Relaxed crystal structures

K3NaW2O8 (C2/c), relaxed in HSE06:
{"group": "C2/c", "cell": {"a": 10.668, "b": 6.079, "c": 15.361, "beta": 89.56}, "sites": [["K", "4e", 0, 0.0641, 0.25], ["K", "8f", 0.1722, 0.4779, 0.9123], ["Na", "4a", 0, 0, 0], ["W", "8f", 0.1592, 0.476, 0.6373], ["O", "8f", 0.0828, 0.219, 0.6237], ["O", "8f", 0.0749, 0.3219, 0.0782], ["O", "8f", 0.1663, 0.4398, 0.2471], ["O", "8f", 0.1889, 0.0379, 0.4107]]}

NaGaW2O8 (P2/c), relaxed in HSE06:
{"group": "P2/c", "cell": {"a": 9.877, "b": 5.739, "c": 4.923, "beta": 90.36}, "sites": [["Na", "2e", 0, 0.1949, 0.25], ["Ga", "2f", 0.5, 0.1664, 0.25], ["W", "4g", 0.2665, 0.3163, 0.7424], ["O", "4g", 0.1488, 0.1227, 0.6217], ["O", "4g", 0.174, 0.4123, 0.0483], ["O", "4g", 0.377, 0.375, 0.4245], ["O", "4g", 0.3931, 0.1216, 0.9117]]}

NaGaW2O8 (C2/c), relaxed in HSE06:
{"group": "C2/c", "cell": {"a": 9.827, "b": 5.313, "c": 13.779, "beta": 89.76}, "sites": [["Na", "4e", 0, 0.0733, 0.25], ["Ga", "4a", 0, 0, 0], ["W", "8f", 0.1721, 0.534, 0.1168], ["O", "8f", 0.0746, 0.821, 0.1134], ["O", "8f", 0.097, 0.308, 0.0402], ["O", "8f", 0.1663, 0.4111, 0.2328], ["O", "8f", 0.3449, 0.5915, 0.0811]]}
